Relaxed structures: P-3m1 MgCl2(0001) on R-3m RbPrSe2(10-14)

11 cells of MgCl2(0001) on 3 of RbPrSe2(10-14), with [5-4-10] along [20-2-1]; the film is strained by +2.5% and −3.3% in the plane and +0.2% along its normal. The learned potential PET-MAD placed the film on the substrate, for up to three pairs of terminations. DFT then relaxed up to 6 Å on each side of the interface, with the rest of the substrate held and the rest of the film rigid, and the same atoms of each slab alone.

The interface (88 Cl, 44 Mg, 18 Pr, 18 Rb and 36 Se atoms), relaxed in r2SCAN+rVV10:
204
Lattice="0 9.3979 0 -13.1334 0 0 0 0 53.76" pbc="T T F"
Se -13.13 1.775 6.936
Se -8.753 1.775 6.936
Se -4.375 1.775 6.936
Rb -10.939 8.479 7
Rb -6.561 8.479 7
Rb -2.183 8.479 7
Pr -10.945 3.685 7.317
Pr -6.567 3.685 7.317
Pr -2.189 3.685 7.317
Se -8.755 5.785 7.327
Se -4.378 5.785 7.327
Se 0 5.785 7.327
Se -10.945 3.831 10.228
Se -6.567 3.831 10.228
Se -2.189 3.831 10.228
Rb -13.132 1.173 10.33
Rb -8.754 1.173 10.33
Rb -4.377 1.173 10.33
Pr -8.757 5.929 10.32
Pr -4.379 5.929 10.32
Pr -0.002 5.929 10.32
Se -10.949 7.962 10.516
Se -6.571 7.962 10.516
Se -2.193 7.962 10.516
Se -8.756 5.931 13.375
Se -4.378 5.931 13.375
Se 0 5.931 13.375
Rb -10.944 3.28 13.567
Rb -6.567 3.28 13.567
Rb -2.189 3.28 13.567
Pr -10.944 7.979 13.567
Pr -6.567 7.979 13.567
Pr -2.189 7.979 13.567
Se -8.756 0.629 13.76
Se -4.378 0.629 13.76
Se 0 0.629 13.76
Se -10.944 7.97 16.571
Se -6.567 7.97 16.571
Se -2.189 7.97 16.571
Pr -8.756 0.62 16.763
Pr -4.378 0.62 16.763
Pr 0 0.62 16.763
Rb -8.756 5.319 16.763
Rb -4.378 5.319 16.763
Rb 0 5.319 16.763
Se -10.944 2.668 16.956
Se -6.567 2.668 16.956
Se -2.189 2.668 16.956
Se -8.757 0.609 19.786
Se -4.379 0.609 19.79
Se -0.003 0.609 19.787
Rb -10.946 7.393 19.946
Rb -2.191 7.395 19.943
Pr -10.948 2.621 19.977
Pr -6.567 2.62 19.985
Pr -2.192 2.622 19.984
Rb -6.568 7.394 19.957
Se -8.756 4.709 20.062
Se -4.381 4.712 20.062
Se -0.003 4.712 20.058
Pr -8.759 4.84 22.926
Pr -4.376 4.857 22.926
Pr 0.001 4.857 22.921
Se -10.958 2.756 22.952
Se -6.566 2.762 22.97
Se -2.196 2.774 22.969
Rb -8.77 0.072 23.337
Se -10.937 6.763 23.278
Se -6.575 6.756 23.299
Se -2.181 6.776 23.27
Rb -4.38 0.085 23.381
Rb -0.007 0.086 23.362
Cl -11.36 0.245 26.559
Cl -7.777 1.084 26.593
Cl -4.208 1.931 26.601
Cl -0.608 2.801 26.587
Cl -10.142 3.676 26.606
Cl -6.588 4.509 26.627
Cl -3.05 5.333 26.603
Cl -12.589 6.193 26.582
Cl -8.947 7.074 26.613
Cl -5.366 7.946 26.645
Cl -1.815 8.806 26.595
Mg -1.429 6.767 27.939
Mg -10.967 7.619 27.925
Mg -0.219 0.803 27.981
Mg -9.768 1.661 27.974
Mg -6.19 2.511 27.99
Mg -2.611 3.355 27.974
Mg -12.161 4.217 27.977
Mg -8.572 5.079 28.013
Mg -5.002 5.92 28.006
Mg -7.381 8.481 27.999
Mg -3.802 9.345 28.024
Cl -11.76 2.209 29.346
Cl -1.029 4.771 29.345
Cl -12.952 8.186 29.318
Cl -9.396 9.049 29.34
Cl -5.806 0.514 29.38
Cl -2.206 1.364 29.366
Cl -8.187 3.057 29.369
Cl -4.601 3.905 29.373
Cl -10.585 5.639 29.352
Cl -6.983 6.487 29.39
Cl -3.383 7.329 29.366
Cl -11.392 0.145 32.454
Cl -7.81 0.999 32.454
Cl -4.228 1.854 32.454
Cl -0.646 2.708 32.454
Cl -10.198 3.562 32.454
Cl -6.616 4.417 32.454
Cl -3.034 5.271 32.454
Cl -12.586 6.125 32.454
Cl -9.004 6.98 32.454
Cl -5.422 7.834 32.454
Cl -1.84 8.688 32.454
Mg -0.25 0.705 33.825
Mg -9.802 1.559 33.825
Mg -6.22 2.413 33.825
Mg -2.638 3.268 33.825
Mg -12.19 4.122 33.825
Mg -8.608 4.976 33.825
Mg -5.026 5.831 33.825
Mg -1.444 6.685 33.825
Mg -10.996 7.539 33.825
Mg -7.414 8.394 33.825
Mg -3.832 9.248 33.825
Cl -5.824 0.409 35.196
Cl -2.243 1.264 35.196
Cl -11.794 2.118 35.196
Cl -8.212 2.972 35.196
Cl -4.631 3.826 35.196
Cl -1.049 4.681 35.196
Cl -10.6 5.535 35.196
Cl -7.019 6.39 35.196
Cl -3.437 7.244 35.196
Cl -12.988 8.098 35.196
Cl -9.406 8.953 35.196
Cl -11.392 0.145 38.312
Cl -7.81 0.999 38.312
Cl -4.228 1.854 38.312
Cl -0.646 2.708 38.312
Cl -10.198 3.562 38.312
Cl -6.616 4.417 38.312
Cl -3.034 5.271 38.312
Cl -12.586 6.125 38.312
Cl -9.004 6.98 38.312
Cl -5.422 7.834 38.312
Cl -1.84 8.688 38.312
Mg -0.25 0.705 39.683
Mg -9.802 1.559 39.683
Mg -6.22 2.413 39.683
Mg -2.638 3.268 39.683
Mg -12.19 4.122 39.683
Mg -8.608 4.976 39.683
Mg -5.026 5.831 39.683
Mg -1.444 6.685 39.683
Mg -10.996 7.539 39.683
Mg -7.414 8.394 39.683
Mg -3.832 9.248 39.683
Cl -5.824 0.409 41.054
Cl -2.243 1.264 41.054
Cl -11.794 2.118 41.054
Cl -8.212 2.972 41.054
Cl -4.631 3.826 41.054
Cl -1.049 4.681 41.054
Cl -10.6 5.535 41.054
Cl -7.019 6.39 41.054
Cl -3.437 7.244 41.054
Cl -12.988 8.098 41.054
Cl -9.406 8.953 41.054
Cl -11.426 0.062 44.118
Cl -7.844 0.917 44.118
Cl -4.262 1.771 44.118
Cl -0.68 2.625 44.118
Cl -10.232 3.48 44.118
Cl -6.65 4.334 44.118
Cl -3.068 5.188 44.118
Cl -12.62 6.043 44.118
Cl -9.038 6.897 44.118
Cl -5.456 7.751 44.118
Cl -1.874 8.606 44.118
Mg -0.287 0.622 45.488
Mg -9.839 1.476 45.488
Mg -6.257 2.33 45.488
Mg -2.675 3.185 45.488
Mg -12.226 4.039 45.488
Mg -8.645 4.894 45.488
Mg -5.063 5.748 45.488
Mg -1.481 6.602 45.488
Mg -11.033 7.457 45.488
Mg -7.451 8.311 45.488
Mg -3.869 9.165 45.488
Cl -5.859 0.327 46.867
Cl -2.277 1.181 46.867
Cl -11.829 2.035 46.867
Cl -8.247 2.89 46.867
Cl -4.665 3.744 46.867
Cl -1.083 4.598 46.867
Cl -10.635 5.453 46.867
Cl -7.053 6.307 46.867
Cl -3.471 7.161 46.867
Cl -13.023 8.016 46.867
Cl -9.441 8.87 46.867

The strained slab of P-3m1 MgCl2(0001) alone (88 Cl and 44 Mg atoms), relaxed in r2SCAN+rVV10:
132
Lattice="0 9.3979 0 -13.1334 0 0 0 0 33.6" pbc="T T F"
Cl -11.369 0.246 6.677
Cl -7.787 1.101 6.677
Cl -4.205 1.955 6.677
Cl -0.624 2.811 6.676
Cl -10.175 3.663 6.676
Cl -6.594 4.518 6.676
Cl -3.013 5.373 6.676
Cl -12.563 6.227 6.677
Cl -8.981 7.081 6.678
Cl -5.399 7.936 6.677
Cl -1.818 8.79 6.678
Mg -0.228 0.809 8.058
Mg -9.78 1.662 8.059
Mg -6.198 2.517 8.059
Mg -2.616 3.371 8.057
Mg -12.168 4.226 8.059
Mg -8.586 5.079 8.058
Mg -5.005 5.934 8.058
Mg -1.423 6.788 8.058
Mg -10.973 7.643 8.059
Mg -7.391 8.497 8.058
Mg -3.81 9.352 8.059
Cl -5.802 0.511 9.43
Cl -2.22 1.366 9.429
Cl -11.771 2.22 9.43
Cl -8.189 3.073 9.43
Cl -4.608 3.929 9.43
Cl -1.026 4.782 9.43
Cl -10.577 5.636 9.43
Cl -6.997 6.491 9.429
Cl -3.415 7.346 9.429
Cl -12.966 8.2 9.428
Cl -9.383 9.054 9.429
Cl -11.397 0.149 12.511
Cl -7.815 1.003 12.511
Cl -4.233 1.857 12.511
Cl -0.651 2.712 12.511
Cl -10.203 3.566 12.511
Cl -6.621 4.42 12.511
Cl -3.039 5.275 12.511
Cl -12.591 6.129 12.511
Cl -9.009 6.983 12.511
Cl -5.427 7.838 12.511
Cl -1.845 8.692 12.511
Mg -0.255 0.708 13.883
Mg -9.807 1.562 13.883
Mg -6.225 2.417 13.883
Mg -2.643 3.271 13.883
Mg -12.195 4.125 13.883
Mg -8.613 4.98 13.883
Mg -5.031 5.834 13.883
Mg -1.449 6.689 13.883
Mg -11.001 7.543 13.883
Mg -7.419 8.397 13.883
Mg -3.837 9.252 13.883
Cl -5.83 0.413 15.253
Cl -2.248 1.267 15.253
Cl -11.799 2.121 15.253
Cl -8.217 2.976 15.253
Cl -4.636 3.83 15.253
Cl -1.054 4.684 15.253
Cl -10.605 5.539 15.253
Cl -7.024 6.393 15.253
Cl -3.442 7.248 15.253
Cl -12.993 8.102 15.253
Cl -9.412 8.956 15.253
Cl -11.397 0.149 18.369
Cl -7.815 1.003 18.369
Cl -4.233 1.857 18.369
Cl -0.651 2.712 18.369
Cl -10.203 3.566 18.369
Cl -6.621 4.42 18.369
Cl -3.039 5.275 18.369
Cl -12.591 6.129 18.369
Cl -9.009 6.983 18.369
Cl -5.427 7.838 18.369
Cl -1.845 8.692 18.369
Mg -0.255 0.708 19.741
Mg -9.807 1.562 19.741
Mg -6.225 2.417 19.741
Mg -2.643 3.271 19.741
Mg -12.195 4.125 19.741
Mg -8.613 4.98 19.741
Mg -5.031 5.834 19.741
Mg -1.449 6.689 19.741
Mg -11.001 7.543 19.741
Mg -7.419 8.397 19.741
Mg -3.837 9.252 19.741
Cl -5.83 0.413 21.111
Cl -2.248 1.267 21.111
Cl -11.799 2.121 21.111
Cl -8.217 2.976 21.111
Cl -4.636 3.83 21.111
Cl -1.054 4.684 21.111
Cl -10.605 5.539 21.111
Cl -7.024 6.393 21.111
Cl -3.442 7.248 21.111
Cl -12.993 8.102 21.111
Cl -9.412 8.956 21.111
Cl -11.431 0.066 24.176
Cl -7.849 0.92 24.176
Cl -4.267 1.775 24.176
Cl -0.685 2.629 24.176
Cl -10.237 3.483 24.176
Cl -6.655 4.338 24.176
Cl -3.073 5.192 24.176
Cl -12.625 6.046 24.176
Cl -9.043 6.901 24.176
Cl -5.461 7.755 24.176
Cl -1.879 8.609 24.176
Mg -0.292 0.625 25.546
Mg -9.844 1.48 25.546
Mg -6.262 2.334 25.546
Mg -2.68 3.188 25.546
Mg -12.232 4.043 25.546
Mg -8.65 4.897 25.546
Mg -5.068 5.752 25.546
Mg -1.486 6.606 25.546
Mg -11.038 7.46 25.546
Mg -7.456 8.315 25.546
Mg -3.874 9.169 25.546
Cl -5.864 0.33 26.924
Cl -2.282 1.185 26.924
Cl -11.834 2.039 26.924
Cl -8.252 2.893 26.924
Cl -4.67 3.748 26.924
Cl -1.088 4.602 26.924
Cl -10.64 5.456 26.924
Cl -7.058 6.311 26.924
Cl -3.476 7.165 26.924
Cl -13.028 8.019 26.924
Cl -9.446 8.874 26.924
